Relaxed point defects in Zr2Tl (P63/mmc)

Each is one defect in a periodic cell, named by the atoms that it adds and removes. Nearby atoms may have rearranged, and its site needn't be the most stable one. Unless it was free, the lattice is the bulk crystal's, which may come from another functional.

One interstitial O atom (OTl6Zr12), relaxed in r2SCAN with the lattice free:
19
Lattice="0.0001 0.0237 6.2014 7.5301 4.4196 0.0174 -7.5301 4.4196 0.0176" pbc="T T T"
Zr 0.05 3.082 0.063
O 0.05 1.178 1.22
Tl -4.895 2.945 1.291
Tl 4.996 2.945 1.291
Zr -2.239 1.525 1.356
Zr 2.34 1.525 1.356
Zr 0.05 5.859 1.367
Zr -2.589 4.494 2.818
Zr 2.69 4.494 2.818
Zr 0.051 8.566 2.908
Tl 0.05 3.18 3.144
Zr -4.893 2.931 4.363
Zr -2.536 7.351 4.381
Tl -2.246 1.527 4.493
Tl 2.347 1.527 4.493
Tl 0.051 5.808 4.538
Zr -2.586 4.547 6.024
Zr 2.687 4.547 6.024
Zr 0.051 8.526 5.957
